Relaxed structures from a DFT study of an O vacancy near the interface of monoclinic HfO2(001) on amorphous SiO2

They can include metastable forms and reference structures, such as a clean host or a free molecule. Learned potentials proposed many of the starting structures, and made any amorphous part.

A periodic cell (Hf100O355Si78, charge -1, net moment 1 μB), relaxed in HSE06:
533
Lattice="11.5873 11.5557 0 -11.3424 11.5557 0 0 0 26.6217" pbc="T T T"
O -0.963 1.831 0.11
O 0.528 4.084 0.059
O 2.88 8.649 0.103
O -3.525 8.833 0.106
O 7.941 8.836 0.103
O -8.009 11.327 0.092
O 3.458 11.327 0.099
O -0.842 13.383 0.108
O 0.651 15.637 0.056
O 2.999 20.202 0.09
O 1.182 6.739 0.22
O 1.302 18.293 0.21
O -5.186 15.715 0.307
O 6.285 15.71 0.315
O -1.83 5.3 0.527
O 0.59 9.311 0.525
O -8.561 13.858 0.514
O 2.905 13.857 0.516
O -1.706 16.854 0.522
O 0.711 20.867 0.512
O -3.884 11.809 0.627
O 7.582 11.817 0.621
Hf -5.776 11.408 0.684
Hf 5.693 11.409 0.683
O -6.016 7.021 0.763
O 5.452 7.024 0.761
Hf 3.545 6.788 0.959
Hf -1.468 9.018 0.981
Hf 3.663 18.341 0.956
Hf -1.345 20.575 0.974
Hf 0.786 2.237 1.229
Hf 0.908 13.79 1.227
Hf -3.587 16.048 1.249
Hf -3.705 4.49 1.258
Hf 9.248 12.35 1.413
Hf -2.219 12.35 1.414
Hf -6.614 14.756 1.395
Hf 4.853 14.752 1.399
Hf 0.129 5.591 1.595
Hf -9.057 10.104 1.554
Hf 2.409 10.104 1.565
Hf 0.252 17.146 1.588
Hf -4.646 7.993 1.681
Hf 6.819 7.999 1.68
O 3.615 4.907 1.761
O -10.145 11.876 1.779
O 1.321 11.876 1.785
O -3.035 14.243 1.806
O 8.438 14.245 1.819
O 3.742 16.46 1.76
O -5.612 9.733 1.885
O 5.853 9.739 1.89
O -0.837 7.356 2.01
O -0.716 18.913 1.999
O -1.338 10.694 2.4
O 10.129 10.695 2.398
O -5.871 13.009 2.361
O 5.594 13.005 2.365
O 0.909 3.78 2.548
O -3.721 6.17 2.468
O 1.033 15.335 2.543
O -3.599 17.73 2.458
O -8.18 8.362 2.566
O 3.285 8.36 2.575
O -0.641 1.75 2.742
O -2.849 8.671 2.721
O 8.616 8.675 2.716
O -0.52 13.305 2.738
O 1.676 6.274 2.828
O -7.606 10.969 2.782
O 3.856 10.966 2.793
O -5.042 15.58 2.822
O 6.428 15.575 2.832
O 1.805 17.832 2.816
O -1.139 5.12 3.233
O -7.794 14.416 3.229
O 3.669 14.413 3.231
O -1.008 16.684 3.23
O 1.249 9.744 3.277
O -3.192 12.123 3.293
O 8.268 12.119 3.286
O 1.375 21.302 3.27
O -5.575 7.587 3.494
O 5.889 7.59 3.491
Hf 2.622 4.624 3.703
Hf -1.97 6.975 3.719
Hf -6.628 9.355 3.749
Hf -11.124 11.563 3.659
Hf 0.337 11.563 3.661
Hf -4.197 13.855 3.69
Hf 7.271 13.851 3.698
Hf 2.745 16.179 3.699
Hf -1.848 18.533 3.71
Hf 4.836 9.355 3.757
Hf -7.37 12.615 4.035
Hf 4.093 12.614 4.04
Hf 1.769 7.937 4.142
Hf -2.801 10.303 4.106
Hf 8.666 10.305 4.105
Hf 1.895 19.493 4.135
Hf -0.605 3.358 4.167
Hf -5.147 5.694 4.184
Hf -0.481 14.915 4.159
Hf -5.028 17.252 4.177
O 2.06 12.346 4.416
O -9.404 12.356 4.408
O -2.607 3.043 4.513
O 4.32 5.402 4.478
O -4.813 10.041 4.453
O 6.655 10.039 4.461
O -2.488 14.623 4.483
O 4.447 16.949 4.479
O -0.239 7.563 4.572
O -0.115 19.132 4.555
O -0.919 10.562 5.048
O 10.547 10.565 5.046
O -5.478 12.88 5.033
O 5.986 12.88 5.038
O 1.309 3.647 5.104
O -3.244 5.936 5.123
O 1.434 15.203 5.1
O -3.127 17.5 5.107
O -7.817 8.26 5.157
O 3.642 8.263 5.164
O -0.307 1.476 5.34
O -7.086 10.732 5.346
O -0.187 13.032 5.333
O 2.068 6.085 5.418
O -2.51 8.39 5.373
O 4.381 10.731 5.355
O -4.74 15.345 5.377
O 6.732 15.34 5.39
O 2.196 17.644 5.406
O -2.387 19.951 5.366
O 1.361 8.977 5.924
O -3.185 11.279 5.932
O 8.283 11.305 5.926
O -7.745 13.609 5.901
O 3.72 13.604 5.906
O 1.491 20.534 5.918
O -0.964 4.388 5.963
O -5.505 6.594 6.05
O 5.956 6.602 6.045
O -0.843 15.937 5.955
Hf 1.597 1.748 6.289
Hf -5.184 10.966 6.3
Hf 6.283 10.968 6.304
Hf 1.716 13.293 6.294
Hf -2.862 15.619 6.339
Hf -0.487 20.19 6.34
Hf -2.981 4.062 6.357
Hf 3.929 6.372 6.382
Hf -0.614 8.627 6.354
Hf 4.054 17.918 6.378
Hf -8.354 9.665 6.749
Hf -1.442 11.983 6.714
Hf 10.029 11.982 6.72
Hf -6.023 14.319 6.72
Hf 5.442 14.312 6.725
Hf 0.775 5.075 6.8
Hf -3.761 7.351 6.802
Hf 3.098 9.67 6.761
Hf 0.898 16.631 6.785
Hf -3.643 18.912 6.792
O -9.329 11.453 7.033
O 4.366 4.545 7.136
O -4.758 9.12 7.091
O 6.713 9.133 7.102
O 2.135 11.455 7.056
O -2.419 13.775 7.07
O 9.094 13.797 7.136
O 4.491 16.093 7.139
O -0.146 6.864 7.243
O -0.023 18.426 7.212
O -0.456 21.842 7.644
O 1.654 3.361 7.714
O -0.588 10.282 7.65
O -5.138 12.612 7.651
O 6.331 12.609 7.661
O 1.777 14.912 7.708
O -2.769 17.219 7.747
O -2.891 5.654 7.778
O -7.467 7.962 7.761
O 3.998 7.97 7.769
O -6.673 10.527 7.932
O 4.783 10.526 7.937
O 0.222 12.849 7.943
O 0.108 1.298 7.951
O 2.451 5.926 8.04
O -2.11 8.194 8.036
O -4.324 15.193 7.983
O 7.144 15.181 7.997
O 2.576 17.475 8.032
O -1.986 19.76 8.025
O 2.002 9.312 8.514
O 8.952 11.642 8.519
O -2.5 11.66 8.522
O -7.05 14.004 8.541
O 4.403 13.99 8.54
O 2.145 20.874 8.514
O -0.302 4.717 8.627
O -0.158 16.293 8.597
O -4.805 7.03 8.675
O 6.667 7.043 8.671
Hf -5.799 8.81 8.937
Hf 5.667 8.81 8.944
Hf -10.363 11.13 8.879
Hf 1.056 11.116 8.908
Hf -3.435 13.447 8.891
Hf 8.034 13.429 8.908
Hf 3.334 4.222 8.976
Hf 3.447 15.768 8.975
Hf -1.226 6.525 9.085
Hf -1.107 18.078 9.057
Hf -6.614 12.174 9.299
Hf 4.81 12.156 9.297
Hf 0.171 2.902 9.383
Hf -4.364 5.208 9.446
Hf -2.086 9.848 9.372
Hf 9.388 9.835 9.367
Hf 0.292 14.466 9.36
Hf -4.23 16.767 9.437
Hf 2.482 7.566 9.467
Hf 2.612 19.113 9.454
O -8.619 11.848 9.646
O -4.078 9.52 9.713
O 7.393 9.548 9.725
O 2.809 11.815 9.681
O -1.716 14.13 9.715
O -1.819 2.441 9.868
O 0.528 7.116 9.932
O 5.217 16.445 9.861
O -6.248 16.466 9.862
O 0.65 18.672 9.913
O -0.219 10.12 10.223
O -4.724 12.412 10.246
O -0.075 21.715 10.198
O 2.037 3.193 10.304
O 6.702 12.405 10.252
O 2.165 14.734 10.305
O -2.499 5.382 10.409
O -7.036 7.742 10.388
O 4.427 7.743 10.39
O -2.381 17.003 10.362
O -6.328 10.231 10.512
O 5.134 10.236 10.513
O 7.465 14.843 10.533
O -4.01 14.878 10.544
O 0.488 1.008 10.553
O 2.834 5.614 10.633
O 0.543 12.57 10.564
O 2.958 17.166 10.632
O -1.774 7.913 10.742
O -1.637 19.507 10.724
O 2.11 8.856 11.108
O -2.528 10.94 11.117
O 8.979 10.962 11.14
O -6.975 13.164 11.087
O 4.429 13.169 11.078
O 2.227 20.368 11.111
O -0.065 15.483 11.204
O -0.197 3.869 11.26
O -4.752 6.1 11.51
Hf -8.98 12.778 11.515
Hf 2.404 12.774 11.528
O -4.624 17.69 11.507
Hf -2.237 3.619 11.587
Hf 4.724 5.938 11.618
Hf -4.425 10.416 11.61
Hf 7.07 10.459 11.603
Hf -2.105 15.16 11.554
Hf 4.829 17.475 11.629
Hf 0.102 8.301 11.73
Hf 0.242 19.803 11.713
Hf 10.774 11.542 11.832
Hf 6.244 13.754 11.795
Hf -7.61 9.454 11.898
Hf 3.841 9.497 11.903
Hf -0.812 11.605 11.927
Hf -5.11 13.704 11.86
Hf 1.578 4.599 12.035
Hf 1.667 16.152 12.025
O -8.476 11.121 12.306
Hf -3.046 7.007 12.386
O -3.956 8.716 12.377
O 7.53 8.762 12.369
O 2.989 11.161 12.373
Hf -2.919 18.581 12.36
O -6.229 15.388 12.547
O 5.122 15.411 12.486
O 1.468 6.901 12.58
O 1.579 18.405 12.576
O -0.48 9.855 12.749
O -0.317 21.396 12.702
O 2.598 2.903 12.829
O 9.757 13.214 12.794
O -4.233 12.09 12.893
O 7.328 12.232 12.877
O -3.386 14.303 12.944
O 2.65 14.441 12.852
O -7.465 7.68 12.987
O 4.018 7.739 12.989
O 7.73 14.631 13.04
O -2.039 16.523 13.046
O -2.093 4.92 13.093
O -6.068 10.415 13.112
O 5.454 10.525 13.074
O 3.316 5.413 13.244
O -0.985 7.061 13.185
O -10.657 12.217 13.173
O 0.738 12.244 13.207
O -0.858 18.622 13.169
O 3.405 16.927 13.281
Si -7.288 14.631 13.544
Si 4.106 14.666 13.54
Si 2.736 6.901 13.575
Si -2.82 12.837 13.607
O -6.537 13.121 13.613
O 4.898 13.161 13.607
Si 8.369 13.267 13.642
O 0.555 16.307 13.633
Si 2.835 18.419 13.589
O 0.5 4.787 13.656
Si -0.862 5.573 13.938
Si -0.792 17.118 13.912
Si -6.293 11.565 14.238
Si 5.156 11.614 14.232
O 1.601 9.828 14.279
O -3.276 18.483 14.347
O 1.714 21.374 14.271
O -3.407 6.88 14.365
Si -10.653 11.276 14.475
Si 0.809 11.281 14.498
O -7.44 15.065 15.048
O 2.349 7.412 15.063
O 3.946 11.029 15.085
O 10.768 11.003 15.059
O -7.581 11.087 15.056
O 4.015 15.069 15.058
O 2.423 18.953 15.06
O -0.635 10.978 15.189
O -3.148 13.129 15.244
O 8.322 13.243 15.267
O -5.232 11.724 15.427
O 6.265 11.811 15.377
O -1.044 5.348 15.536
Si 1.632 8.79 15.535
O -0.964 16.911 15.514
Si 1.736 20.347 15.534
O -2.471 9.036 15.555
O 8.963 9.089 15.562
O -9.865 11.938 15.749
O 1.669 11.981 15.708
Si -3.24 7.611 15.771
Si -3.121 19.199 15.76
O 0.097 8.575 15.961
Si -1.092 9.69 16.049
O 0.194 20.193 15.968
Si -0.994 21.311 16.011
Si -4.431 12.889 16.201
Si 7.015 12.944 16.228
Si -8.576 11.116 16.302
Si 2.91 11.123 16.301
O -4.692 7.84 16.421
O 6.767 7.848 16.412
O -5.341 14.246 16.413
O 6.124 14.296 16.439
Si -6.72 15.101 16.48
Si 4.729 15.136 16.488
O -8.998 9.579 16.673
O 2.453 9.602 16.686
O 4.784 5.121 16.796
O 4.895 16.711 16.783
O -2.458 6.819 16.983
O -2.324 18.42 16.97
Si -1.215 5.798 17.074
Si -1.105 17.369 17.052
O 10.224 10.301 17.51
O -7.807 14.494 17.501
O 3.658 14.522 17.516
O 0.266 18.075 17.546
O 0.135 6.525 17.584
O 4.573 7.682 17.648
O -1.25 10.156 17.569
O -7.951 11.851 17.583
O 3.545 11.875 17.57
O -6.886 7.7 17.668
O -4.139 12.315 17.696
O 7.324 12.324 17.689
Si -5.372 8.299 17.792
Si 6.077 8.301 17.779
Si 4.196 6.124 17.926
O -5.133 9.879 17.899
O 6.309 9.888 17.877
Si 4.317 17.699 17.933
O 2.615 5.982 18.124
O 2.738 17.548 18.122
O -1.444 4.629 18.218
O -1.341 16.206 18.201
Si -8.271 13.231 18.37
Si 3.201 13.244 18.369
O 1.497 1.712 18.7
Si -4.428 11.081 18.719
Si 7.025 11.076 18.707
O 1.627 13.263 18.689
Si 1.193 6.343 18.777
Si 1.306 17.897 18.758
Si -1.41 10.545 19.106
Si 10.055 10.577 19.073
O -4.802 7.663 19.185
O 6.646 7.681 19.18
O 4.957 5.656 19.271
O 5.082 17.205 19.266
O -3 10.696 19.405
O 8.459 10.689 19.372
O -0.587 11.899 19.398
O 10.861 11.92 19.438
O 1.303 7.696 19.633
O 1.411 19.246 19.623
Si -0.753 4.353 19.69
O 0.656 5.152 19.729
O -7.38 13.276 19.699
O 4.093 13.287 19.699
Si -0.645 15.905 19.665
O 0.765 16.702 19.701
Si 0.385 1.452 19.849
Si 0.502 13 19.826
O -5.516 11.387 19.874
O 5.945 11.392 19.863
O -0.608 20.938 19.935
O -0.449 2.812 20.018
O -0.73 9.386 20.017
O -0.341 14.359 19.975
Si -5.329 6.412 20.055
Si 6.131 6.426 20.053
O -4.099 5.421 20.323
O -3.974 16.999 20.317
Si 0.729 8.893 20.523
O -9.648 10.093 20.453
O 1.828 10.092 20.464
Si 0.835 20.453 20.496
Si -6.529 12.334 20.684
Si 4.938 12.34 20.684
O -1.678 4.851 20.925
O -1.56 16.395 20.91
O -10.159 12.527 21.195
O 1.295 12.529 21.181
O -5.999 6.815 21.484
O 5.464 6.826 21.485
O -7.665 11.523 21.548
O 3.797 11.54 21.549
O -5.527 13.269 21.524
O 5.951 13.266 21.521
Si -3.022 16.557 21.542
Si -3.143 4.998 21.552
Si -9.266 11.21 21.577
Si 2.195 11.221 21.579
O 5.349 15.747 22
O -6.121 15.755 21.994
O 0.587 8.443 22.076
O -3.601 15.141 22.141
O 0.665 20.015 22.051
O 7.872 15.137 22.155
Si 6.369 14.549 22.381
Si -5.103 14.555 22.375
Si 5.033 5.705 22.569
Si 5.157 17.253 22.571
O -3.177 6.184 22.68
O -3.048 17.737 22.676
O -9.745 10.585 23.015
O 1.715 10.603 23.02
O 3.543 5.833 23.113
O 3.665 17.381 23.11
Si 0.758 9.323 23.418
Si 0.867 20.873 23.406
O -5.463 5.841 23.857
O -0.684 9.801 23.945
O -5.283 14.035 23.906
O 6.183 14.022 23.909
O -5.338 17.399 23.853
O -0.565 21.364 23.944
Si -4.068 6.609 23.983
Si -3.941 18.164 23.978
O -4.344 8.171 24.248
O 7.128 8.171 24.244
O -1.198 12.244 24.334
O 10.263 12.251 24.334
O -0.225 2.98 24.425
O 1.71 4.674 24.368
O -0.104 14.531 24.423
O 1.833 16.221 24.365
O -3.177 10.405 24.494
O 8.285 10.411 24.492
Si 3.217 5.178 24.567
O 1.344 8.414 24.614
O -7.81 12.992 24.592
O 3.656 12.986 24.595
Si 3.34 16.726 24.565
O 1.454 19.955 24.597
O -0.751 5.496 24.764
Si -1.649 10.754 24.8
Si 9.812 10.761 24.799
O -0.627 17.049 24.76
Si -6.534 13.991 24.905
Si 4.931 13.985 24.907
O -7.201 15.448 24.932
O 4.267 15.444 24.929
Si 0.334 4.354 25.073
Si 0.456 15.905 25.07
Si -0.365 1.607 25.214
Si -0.242 13.158 25.213
O -3.31 6.031 25.295
Si -4.186 9.412 25.294
Si 7.28 9.413 25.291
O -3.187 17.584 25.291
O 3.444 6.22 25.718
O -5.513 10.202 25.714
O 5.952 10.199 25.714
O -10.207 12.628 25.675
O 1.259 12.626 25.679
O 3.566 17.769 25.716
Si -1.776 6.213 25.779
Si -1.652 17.767 25.775
O -1.316 7.716 26.015
Si -8.573 12.654 25.984
Si 2.893 12.651 25.989
O -1.196 19.272 26.007
Si 1.382 8.22 26.209
Si 1.501 19.773 26.195
O -1.487 10.753 26.416
O 9.976 10.758 26.414
O -6.131 13.388 26.374
O 5.334 13.387 26.376
